Relaxed surfaces of Pt3Te4 (R-3m)

Miller indices refer to the conventional cell with roughly a = 4.0 Å, c = 36.3 Å. A slab's termination, or an adsorbate's site, needn't be the most stable one. Unless it was free, the lattice is the bulk crystal's, which may come from another functional.

A (0001) slab (Pt3Te4), relaxed in r2SCAN+D4 with the first 3 atoms held:
7
Lattice="3.9991 0 0 -1.9995 3.4633 0 0 0 23.6039" pbc="T T F"
Pt 2 1.154 9.811
Te 0 0 11.026
Te 0 2.309 13.713
Te 0 0 7.13
Pt 0 2.309 8.342
Pt 2 1.154 15.088
Te 0 0 16.481
